Relaxed structures: R-3m RbYS2(11-20) on Ia-3 Gd2O3(110)

3 cells of RbYS2(11-20) on 2 of Gd2O3(110), with [2-201] along [1-1-1]; the film is strained by +4.9% and −3.3% in the plane and −1.1% along its normal. The learned potential PET-MAD placed the film on the substrate, for up to three pairs of terminations. DFT then relaxed up to 6 Å on each side of the interface, with the rest of the substrate held and the rest of the film rigid, and the same atoms of each slab alone.

The interface (80 Gd, 120 O, 27 Rb, 54 S and 27 Y atoms), relaxed in r2SCAN+rVV10:
308
Lattice="9.281 0 0 3.0936 17.5004 0 0 0 50.4" pbc="T T F"
O 0.875 4.303 7.326
O 7.063 13.053 7.326
O 3.855 2.333 7.392
O 10.042 11.083 7.392
Gd 4.344 0.209 7.525
Gd 10.531 8.959 7.525
O 6.716 5.975 7.557
O 2.48 7.079 7.605
O 3.622 14.725 7.557
O 8.668 15.829 7.605
Gd 1.564 2.264 7.7
Gd 4.66 6.597 7.715
Gd 7.751 11.014 7.7
Gd 10.847 15.347 7.715
O 2.286 0.023 7.926
O 8.636 2.017 7.897
Gd 8.044 4.229 7.861
O 8.473 8.773 7.926
O 5.543 10.767 7.897
Gd 4.95 12.979 7.861
Gd 1.751 5.41 9.019
Gd 7.938 14.16 9.019
O 5.312 7.934 9.233
O 11.499 16.684 9.233
O 5.322 0.85 9.308
O 4.087 5.288 9.296
Gd 7.532 7.345 9.309
O 2.228 9.601 9.308
O 10.274 14.038 9.296
Gd 4.438 16.096 9.309
Gd 4.469 3.035 9.4
Gd 10.656 11.785 9.4
O 6.683 3.417 9.531
O 8.815 5.474 9.544
O 3.59 12.168 9.531
O 5.721 14.224 9.544
Gd 7.563 1.28 9.631
O 2.132 3.162 9.6
Gd 4.469 10.03 9.631
O 8.32 11.912 9.6
O 8.542 8.64 10.944
O 5.448 17.39 10.944
O 2.097 6.539 11.024
O 8.285 15.289 11.024
Gd 4.433 6.729 11.069
Gd 10.62 15.48 11.069
O 8.81 2.337 11.201
O 5.716 11.087 11.201
Gd 4.632 0 11.294
Gd 7.743 4.38 11.283
O 6.663 6.421 11.343
Gd 10.819 8.751 11.294
Gd 4.649 13.13 11.283
O 3.569 15.171 11.343
Gd 1.75 2.035 11.509
O 4.095 2.215 11.518
Gd 7.938 10.786 11.509
O 10.282 10.966 11.518
O 6.93 0.077 11.601
O 3.837 8.827 11.601
Gd 7.928 7.519 12.883
Gd 4.835 16.269 12.883
O 6.676 3.268 12.954
O 8.792 5.319 13.049
O 4.104 5.64 12.967
O 3.582 12.018 12.954
O 5.699 14.069 13.049
O 10.291 14.39 12.967
Gd 7.928 1.368 13.12
Gd 1.741 5.743 13.12
Gd 4.835 10.118 13.12
Gd 7.928 14.493 13.12
O 2.083 3.5 13.192
O 8.271 12.25 13.192
O 0.856 0.821 13.287
O 10.137 7.937 13.274
O 7.043 9.571 13.287
O 7.043 16.687 13.274
Gd 4.447 3.418 13.358
Gd 10.634 12.169 13.358
O 3.95 8.743 14.695
O 10.137 17.493 14.695
Gd 7.54 4.512 14.777
O 6.926 6.802 14.79
Gd 4.447 13.262 14.777
O 3.833 15.552 14.79
O 3.833 1.873 14.92
O 10.02 10.623 14.92
Gd 1.547 2.188 15.015
Gd 4.641 6.563 15.015
Gd 7.734 10.938 15.015
Gd 10.828 15.313 15.015
O 8.542 2.502 15.109
O 5.448 11.252 15.109
O 2.355 6.324 15.24
O 8.542 15.074 15.24
O 5.331 4.383 15.334
Gd 1.741 8.613 15.252
O 11.519 13.133 15.334
Gd 7.928 17.363 15.252
Gd 7.928 0.957 16.672
O 2.238 3.554 16.743
Gd 4.835 9.707 16.672
O 8.425 12.304 16.743
O 1.01 0.875 16.838
O 8.425 5.189 16.756
O 7.197 9.626 16.838
O 5.331 13.939 16.756
Gd 4.447 3.007 16.909
Gd 7.54 7.382 16.909
Gd 10.634 11.757 16.909
Gd 4.447 16.132 16.909
O 9.77 7.807 16.981
O 6.676 16.557 16.981
O 5.699 1.107 17.075
Gd 1.353 5.606 17.147
O 5.177 7.485 17.063
O 2.605 9.857 17.075
Gd 7.54 14.356 17.147
O 11.364 16.235 17.063
O 5.448 4.3 18.484
O 2.355 13.05 18.484
O 8.271 2.14 18.579
Gd 1.353 2.325 18.566
O 5.177 10.891 18.579
Gd 7.54 11.075 18.566
O 2.605 6.7 18.709
O 8.792 15.45 18.709
Gd 4.641 0 18.804
Gd 7.734 4.375 18.804
Gd 1.547 8.75 18.804
Gd 4.641 13.125 18.804
O 3.582 2.05 18.898
O 9.77 10.8 18.898
Gd 4.835 6.426 19.041
O 7.197 6.61 19.029
Gd 11.022 15.176 19.041
O 4.104 15.36 19.029
O 10.02 4.45 19.123
O 6.926 13.201 19.123
Gd 11.033 11.937 20.44
O 1.018 1.211 20.537
Gd 4.844 3.116 20.492
O 9.746 7.604 20.471
O 7.173 10.005 20.52
O 2.614 9.703 20.566
O 6.67 16.437 20.605
O 5.702 0.916 20.683
Gd 7.932 1.35 20.697
Gd 1.777 5.74 20.663
Gd 4.824 10.129 20.691
Gd 7.933 14.499 20.713
O 11.382 16.627 20.747
O 7.068 3.584 20.839
O 5.171 7.867 20.785
O 10.123 13.979 20.842
O 3.98 5.176 20.874
Gd 7.515 7.806 20.894
O 3.966 12.319 20.872
Gd 4.415 16.5 20.957
Gd 10.636 8.86 22.244
O 0.879 4.364 22.266
O 9.979 11.153 22.26
O 7.043 13.099 22.255
Gd 4.41 0.09 22.45
O 3.808 2.321 22.354
O 6.993 6.322 22.55
O 3.759 14.942 22.534
Gd 1.533 2.133 22.599
O 2.354 6.861 22.621
Gd 7.713 10.974 22.557
Gd 4.647 6.532 22.673
Gd 10.764 15.386 22.69
O 8.51 15.63 22.721
O 8.54 1.985 22.808
Gd 7.891 4.271 22.779
O 5.437 10.686 22.842
O 8.434 8.794 22.853
Gd 4.835 12.933 22.954
O 5.302 17.451 23.103
O 6.48 3.294 24.043
O 2.329 9.628 24.012
Gd 1.723 5.225 24.101
O 10.31 13.789 24.103
Gd 7.961 14.029 24.249
O 11.553 16.926 24.229
O 3.936 5.189 24.29
Gd 10.552 11.66 24.31
Gd 7.607 7.571 24.376
O 5.442 7.874 24.379
O 5.76 14.29 24.406
Gd 4.328 15.916 24.423
Gd 4.353 3.048 24.468
O 2.04 3.065 24.549
Gd 4.319 9.786 24.577
O 8.336 11.798 24.566
Gd 7.469 1.406 24.663
O 5.27 0.731 24.786
O 8.912 5.782 24.878
O 3.654 12.024 24.882
Rb 1.423 1.097 26.302
Rb 4.467 6.323 26.708
S 8.858 8.535 26.776
Y 4.913 0.227 26.947
S 8.519 3.089 26.868
S 7.788 15.066 26.903
Y 3.737 12.362 27.006
Y 8.883 5.794 27.068
S 3.801 15.061 27.079
S 4.604 2.941 27.191
S 3.795 9.528 27.19
Rb 8.134 11.691 27.191
Y 1.651 9.036 28.733
S 1.588 6.248 28.786
S 10.993 11.823 28.762
Rb 10.419 14.918 28.815
S 2.944 0.143 28.872
S 6.699 0.44 28.866
Y 6.711 3.136 28.882
S 6.934 5.886 28.872
S 5.619 12.227 28.92
Y 5.823 14.964 28.852
Rb 6.339 9.034 28.953
Rb 2.111 3.172 29.078
Rb 0.124 0.268 30.681
Rb 4.23 6.126 30.822
S 9.053 8.853 30.816
S 3.506 9.224 30.847
Y 4.766 0.273 30.917
S 4.872 3.021 30.949
S 8.691 3.386 30.882
Y 8.869 6.112 30.913
Y 3.693 11.977 30.895
Rb 8.369 11.976 30.905
S 3.869 14.695 30.906
S 7.709 15.05 30.907
S 2.829 0.112 32.871
S 6.66 0.462 32.87
Rb 2.165 3.205 32.87
Y 6.806 3.201 32.87
S 6.954 5.945 32.871
S 1.504 6.296 32.87
Y 1.65 9.035 32.87
Rb 6.29 9.038 32.87
S 11.079 11.779 32.871
S 5.629 12.129 32.87
Y 5.775 14.868 32.87
Rb 10.415 14.872 32.87
Rb 0.102 0.288 34.872
Y 4.744 0.284 34.872
S 4.892 3.028 34.873
S 8.723 3.379 34.873
Rb 4.227 6.121 34.872
Y 8.869 6.118 34.872
S 9.017 8.862 34.873
S 3.567 9.213 34.873
Y 3.713 11.951 34.872
Rb 8.352 11.955 34.872
S 3.86 14.695 34.873
S 7.692 15.046 34.873
S 2.829 0.112 36.875
S 6.66 0.462 36.874
Rb 2.165 3.205 36.874
Y 6.806 3.201 36.873
S 6.954 5.945 36.875
S 1.504 6.296 36.874
Y 1.65 9.035 36.873
Rb 6.29 9.038 36.874
S 11.079 11.779 36.875
S 5.629 12.129 36.874
Y 5.775 14.868 36.873
Rb 10.415 14.872 36.874
Y 4.744 0.285 38.797
Y 8.869 6.119 38.797
Y 3.713 11.952 38.797
Rb 0.101 0.285 38.871
S 4.913 3.012 38.891
S 8.7 3.392 38.892
Rb 4.225 6.119 38.871
S 9.038 8.846 38.891
S 3.544 9.226 38.892
Rb 8.35 11.952 38.871
S 3.882 14.679 38.891
S 7.669 15.059 38.892
S 2.744 0.116 40.835
S 6.739 0.455 40.835
S 6.868 5.95 40.835
S 1.583 6.288 40.835
S 10.993 11.783 40.835
S 5.708 12.122 40.835
Rb 2.161 3.202 40.999
Y 6.806 3.201 41.03
Y 1.65 9.034 41.03
Rb 6.286 9.036 40.999
Y 5.775 14.868 41.03
Rb 10.41 14.869 40.999
Y 4.739 0.286 42.499
Y 8.864 6.12 42.499
Y 3.708 11.953 42.499
S 4.842 2.86 42.917
S 8.768 3.546 42.919
S 8.967 8.693 42.917
S 3.612 9.379 42.919
S 3.811 14.527 42.917
S 7.737 15.213 42.919
Rb 0.099 0.286 43.207
Rb 4.224 6.12 43.207
Rb 8.349 11.953 43.207

The strained slab of R-3m RbYS2(11-20) alone (27 Rb, 54 S and 27 Y atoms), relaxed in r2SCAN+rVV10:
108
Lattice="9.281 0 0 3.0936 17.5004 0 0 0 30.24" pbc="T T F"
Rb 0.094 0.288 6.785
Rb 4.218 6.121 6.785
Rb 8.343 11.955 6.785
S 4.837 2.862 7.076
S 8.764 3.548 7.073
S 8.962 8.695 7.076
S 3.608 9.381 7.073
S 3.806 14.528 7.076
S 7.733 15.215 7.073
Y 4.734 0.288 7.493
Y 8.859 6.122 7.493
Y 3.703 11.955 7.493
Rb 2.156 3.205 8.993
Y 6.802 3.203 8.962
Y 1.646 9.037 8.962
Rb 6.281 9.038 8.993
Y 5.771 14.87 8.962
Rb 10.406 14.872 8.993
S 2.739 0.118 9.158
S 6.735 0.457 9.158
S 6.864 5.952 9.158
S 1.579 6.291 9.158
S 10.989 11.785 9.158
S 5.704 12.124 9.158
Rb 0.097 0.287 11.121
S 4.909 3.014 11.101
S 8.696 3.395 11.101
Rb 4.221 6.121 11.121
S 9.034 8.848 11.101
S 3.54 9.228 11.101
Rb 8.346 11.954 11.121
S 3.878 14.681 11.101
S 7.664 15.062 11.101
Y 4.739 0.287 11.195
Y 8.864 6.121 11.195
Y 3.708 11.954 11.195
S 2.825 0.114 13.119
S 6.656 0.465 13.119
Rb 2.16 3.207 13.118
Y 6.802 3.204 13.118
S 6.949 5.947 13.119
S 1.5 6.298 13.119
Y 1.645 9.037 13.118
Rb 6.285 9.041 13.118
S 11.074 11.781 13.119
S 5.625 12.132 13.119
Y 5.77 14.87 13.118
Rb 10.41 14.874 13.118
Rb 0.098 0.29 15.12
Y 4.739 0.287 15.12
S 4.887 3.031 15.121
S 8.718 3.381 15.121
Rb 4.223 6.124 15.12
Y 8.864 6.12 15.12
S 9.012 8.864 15.121
S 3.562 9.215 15.121
Y 3.708 11.954 15.12
Rb 8.347 11.957 15.12
S 3.856 14.698 15.121
S 7.687 15.048 15.121
S 2.825 0.114 17.123
S 6.656 0.465 17.122
Rb 2.16 3.207 17.122
Y 6.802 3.204 17.122
S 6.949 5.947 17.123
S 1.5 6.298 17.122
Y 1.645 9.037 17.122
Rb 6.285 9.041 17.122
S 11.074 11.781 17.123
S 5.625 12.132 17.122
Y 5.77 14.87 17.122
Rb 10.41 14.874 17.122
Y 4.739 0.288 19.045
Y 8.864 6.121 19.045
Y 3.708 11.955 19.045
Rb 0.096 0.287 19.119
S 4.909 3.015 19.139
S 8.695 3.395 19.14
Rb 4.221 6.121 19.119
S 9.034 8.848 19.139
S 3.539 9.228 19.14
Rb 8.346 11.954 19.119
S 3.877 14.681 19.139
S 7.664 15.062 19.14
S 2.739 0.119 21.083
S 6.734 0.457 21.083
S 6.864 5.952 21.083
S 1.578 6.291 21.083
S 10.989 11.786 21.083
S 5.703 12.124 21.083
Rb 2.156 3.205 21.247
Rb 6.281 9.038 21.247
Rb 10.406 14.872 21.247
Y 6.802 3.203 21.278
Y 1.645 9.037 21.278
Y 5.77 14.87 21.278
Y 4.734 0.288 22.747
Y 8.859 6.122 22.747
Y 3.703 11.955 22.747
S 4.838 2.862 23.165
S 8.764 3.548 23.168
S 8.963 8.695 23.165
S 3.608 9.382 23.168
S 3.806 14.529 23.165
S 7.732 15.215 23.168
Rb 0.095 0.289 23.455
Rb 4.22 6.122 23.455
Rb 8.344 11.956 23.455

The interface (80 Gd, 120 O, 27 Rb, 54 S and 27 Y atoms), relaxed in r2SCAN+rVV10:
308
Lattice="9.281 0 0 3.0936 17.5004 0 0 0 50.4" pbc="T T F"
O 5.227 0.868 7.374
Gd 1.771 5.185 7.445
O 5.501 8.121 7.413
O 2.133 9.618 7.374
Gd 7.958 13.935 7.445
O 11.689 16.871 7.413
O 3.972 5.198 7.492
O 10.16 13.948 7.492
Gd 4.447 2.975 7.64
O 8.865 5.6 7.604
Gd 7.497 7.336 7.644
Gd 10.635 11.725 7.64
O 5.771 14.35 7.604
Gd 4.403 16.086 7.644
O 2.098 3.131 7.718
O 8.285 11.882 7.718
Gd 7.387 1.198 7.796
O 6.569 3.303 7.78
Gd 4.294 9.949 7.796
O 3.475 12.053 7.78
Gd 4.451 6.703 8.993
O 8.517 8.646 8.972
Gd 10.639 15.453 8.993
O 5.423 17.396 8.972
O 2.084 6.516 9.114
O 8.271 15.266 9.114
Gd 7.774 4.33 9.23
Gd 4.681 13.081 9.23
O 8.79 2.303 9.265
Gd 10.799 8.736 9.294
O 5.696 11.053 9.265
Gd 7.705 17.487 9.294
O 6.686 6.398 9.401
O 3.593 15.149 9.401
O 6.862 0.111 9.639
Gd 1.705 2.024 9.574
O 4.056 2.179 9.641
O 3.769 8.861 9.639
Gd 7.893 10.774 9.574
O 10.243 10.929 9.641
O 6.68 3.291 11.037
O 4.108 5.671 11.014
Gd 7.948 7.495 10.996
O 3.587 12.041 11.037
O 10.296 14.421 11.014
Gd 4.854 16.245 10.996
O 8.806 5.331 11.126
O 5.712 14.081 11.126
Gd 7.919 1.392 11.202
Gd 1.743 5.739 11.211
Gd 4.826 10.142 11.202
Gd 7.931 14.49 11.211
O 2.074 3.515 11.273
O 8.261 12.266 11.273
O 0.865 0.794 11.374
Gd 4.456 3.442 11.433
O 10.114 7.917 11.359
O 7.052 9.545 11.374
Gd 10.643 12.193 11.433
O 7.021 16.668 11.359
O 3.95 8.743 12.723
O 10.137 17.493 12.723
Gd 7.54 4.512 12.804
O 6.926 6.802 12.817
Gd 4.447 13.262 12.804
O 3.833 15.552 12.817
O 3.833 1.873 12.948
O 10.02 10.623 12.948
Gd 1.547 2.188 13.042
Gd 4.641 6.563 13.042
Gd 7.734 10.938 13.042
Gd 10.828 15.313 13.042
O 8.542 2.502 13.136
O 5.448 11.252 13.136
O 2.355 6.324 13.267
Gd 1.741 8.613 13.28
O 8.542 15.074 13.267
Gd 7.928 17.363 13.28
O 5.331 4.383 13.361
O 11.519 13.133 13.361
Gd 7.928 0.957 14.699
Gd 4.835 9.707 14.699
O 2.238 3.554 14.77
O 8.425 5.189 14.783
O 8.425 12.304 14.77
O 5.331 13.939 14.783
O 1.01 0.875 14.865
Gd 4.447 3.007 14.936
Gd 7.54 7.382 14.936
O 7.197 9.626 14.865
Gd 10.634 11.757 14.936
Gd 4.447 16.132 14.936
O 9.77 7.807 15.008
O 6.676 16.557 15.008
O 5.699 1.107 15.103
O 5.177 7.485 15.09
O 2.605 9.857 15.103
O 11.364 16.235 15.09
Gd 1.353 5.606 15.174
Gd 7.54 14.356 15.174
O 5.448 4.3 16.512
O 2.355 13.05 16.512
O 8.271 2.14 16.606
Gd 1.353 2.325 16.593
O 5.177 10.891 16.606
Gd 7.54 11.075 16.593
O 2.605 6.7 16.736
O 8.792 15.45 16.736
Gd 4.641 0 16.831
Gd 7.734 4.375 16.831
Gd 1.547 8.75 16.831
Gd 4.641 13.125 16.831
O 3.582 2.05 16.925
O 9.77 10.8 16.925
Gd 4.835 6.426 17.068
O 7.197 6.61 17.056
Gd 11.022 15.176 17.068
O 4.104 15.36 17.056
O 10.02 4.45 17.15
O 6.926 13.201 17.15
Gd 4.835 3.144 18.488
Gd 11.022 11.894 18.488
O 1.01 1.265 18.572
O 9.77 7.643 18.559
O 7.197 10.015 18.572
O 6.676 16.393 18.559
O 5.699 0.943 18.654
Gd 7.928 1.368 18.725
Gd 1.741 5.743 18.725
O 2.605 9.694 18.654
Gd 4.835 10.118 18.725
Gd 7.928 14.493 18.725
O 5.177 7.875 18.797
O 11.364 16.625 18.797
O 7.043 3.562 18.879
O 3.95 5.196 18.892
O 3.95 12.312 18.879
O 10.137 13.946 18.892
Gd 7.54 7.794 18.963
Gd 4.447 16.544 18.963
O 0.833 4.343 20.27
O 7.06 13.161 20.348
Gd 4.444 0.148 20.397
O 3.834 2.431 20.407
Gd 10.615 8.891 20.355
O 10.021 11.176 20.375
O 6.91 6.257 20.536
Gd 1.542 2.148 20.601
Gd 4.63 6.56 20.605
Gd 7.745 10.958 20.6
O 3.838 14.975 20.554
Gd 10.837 15.345 20.627
O 2.354 6.878 20.662
Gd 7.93 4.235 20.841
O 5.448 10.692 20.831
O 8.539 15.645 20.754
O 8.536 1.949 20.871
O 8.399 8.778 20.935
Gd 4.866 12.974 20.858
O 5.324 17.471 20.933
Gd 1.772 5.329 22.218
O 5.42 0.882 22.341
O 2.233 9.588 22.308
O 4.086 5.209 22.396
O 5.236 7.898 22.381
Gd 7.957 14.132 22.352
O 11.572 16.695 22.399
Gd 4.491 3.016 22.526
Gd 7.459 7.441 22.544
Gd 10.686 11.825 22.501
O 10.272 14.091 22.466
O 8.804 5.566 22.601
O 8.354 11.956 22.584
O 3.64 12.172 22.621
Gd 4.474 16.028 22.611
O 2.038 3.024 22.667
O 6.781 3.459 22.723
Gd 4.473 9.954 22.766
O 5.753 14.154 22.77
Gd 7.591 1.292 22.904
O 2.086 6.693 23.855
O 5.555 17.434 23.923
O 5.876 11.049 24.005
O 8.483 8.772 24.052
Gd 10.723 15.546 24.142
Gd 4.313 6.695 24.156
Gd 10.753 8.773 24.181
Gd 7.902 4.646 24.298
Gd 4.74 0.05 24.413
O 6.528 6.303 24.367
Gd 8.04 10.892 24.447
Gd 4.72 12.935 24.363
O 3.495 14.832 24.428
O 6.917 0.059 24.536
Gd 1.852 1.879 24.484
O 10.283 10.982 24.478
O 4.012 2.248 24.576
O 8.326 15.179 24.628
O 8.951 2.664 24.837
O 3.728 8.847 24.824
Rb 7.386 8.001 26.374
S 9.13 5.506 26.74
S 7.611 12.205 26.763
Y 7.948 14.852 26.818
S 3.938 6.318 26.937
S 3.914 11.763 26.888
Rb 4.529 3.204 26.994
Y 3.832 9.078 26.961
S 9.022 0.257 27.07
Y 8.959 2.838 27.073
S 4.749 0.008 27.155
Rb 3.437 14.827 27.183
Rb 10.335 11.745 28.434
Y 1.799 5.97 28.651
S 1.834 8.711 28.703
S 9.866 14.876 28.703
Y 6.951 0.11 28.797
S 1.711 3.212 28.795
Y 5.842 11.88 28.806
S 6.074 14.599 28.848
S 7.045 2.86 28.902
S 5.75 9.139 28.864
Rb 6.447 5.974 28.966
Rb 2.268 0.138 29.062
Rb 8.5 8.911 30.735
Rb 4.341 3.043 30.841
S 9.19 5.791 30.776
S 3.655 6.16 30.791
Y 3.804 8.908 30.836
S 3.947 11.639 30.839
S 7.802 11.992 30.806
Rb 3.283 14.708 30.826
Y 7.969 14.718 30.831
S 8.832 0.317 30.881
Y 9.012 3.057 30.875
S 8.145 17.45 30.866
Rb 2.287 0.144 32.815
Y 6.929 0.14 32.814
S 7.077 2.884 32.815
S 1.627 3.235 32.815
Y 1.773 5.974 32.814
Rb 6.412 5.977 32.815
S 1.921 8.717 32.815
S 5.752 9.068 32.815
Y 5.898 11.807 32.814
Rb 10.537 11.811 32.815
S 6.045 14.551 32.815
S 9.877 14.902 32.815
S 8.846 0.318 34.817
Rb 4.35 3.06 34.817
Y 8.991 3.057 34.816
S 9.139 5.801 34.817
S 3.689 6.152 34.817
Y 3.835 8.89 34.816
Rb 8.475 8.894 34.817
S 3.983 11.634 34.817
S 7.814 11.985 34.817
Rb 3.319 14.727 34.817
Y 7.96 14.724 34.816
S 8.108 17.468 34.817
Rb 2.287 0.144 36.819
Y 6.929 0.14 36.818
S 7.077 2.884 36.819
S 1.627 3.235 36.819
Y 1.773 5.974 36.818
Rb 6.412 5.977 36.819
S 1.921 8.717 36.819
S 5.752 9.068 36.819
Y 5.898 11.807 36.818
Rb 10.537 11.811 36.819
S 6.045 14.551 36.819
S 9.877 14.902 36.819
Y 8.991 3.058 38.742
Y 3.835 8.891 38.742
Y 7.96 14.725 38.742
S 8.822 0.331 38.836
Rb 4.348 3.058 38.816
S 9.161 5.785 38.835
S 3.666 6.165 38.836
Rb 8.473 8.891 38.816
S 4.005 11.618 38.835
S 7.791 11.998 38.836
Rb 3.317 14.725 38.816
S 8.13 17.452 38.835
S 6.991 2.889 40.78
S 1.706 3.227 40.78
S 1.835 8.722 40.78
S 5.83 9.061 40.78
S 5.96 14.556 40.78
S 9.955 14.894 40.78
Rb 2.283 0.141 40.944
Rb 6.408 5.975 40.944
Rb 10.533 11.808 40.944
Y 6.929 0.14 40.974
Y 1.773 5.974 40.974
Y 5.897 11.807 40.974
Y 8.986 3.059 42.444
Y 3.83 8.892 42.444
Y 7.955 14.725 42.444
S 8.891 0.485 42.864
S 9.09 5.632 42.862
S 3.735 6.318 42.864
S 3.934 11.466 42.862
S 7.86 12.152 42.864
S 8.059 17.299 42.862
Rb 4.347 3.059 43.152
Rb 8.472 8.892 43.152
Rb 3.316 14.726 43.152
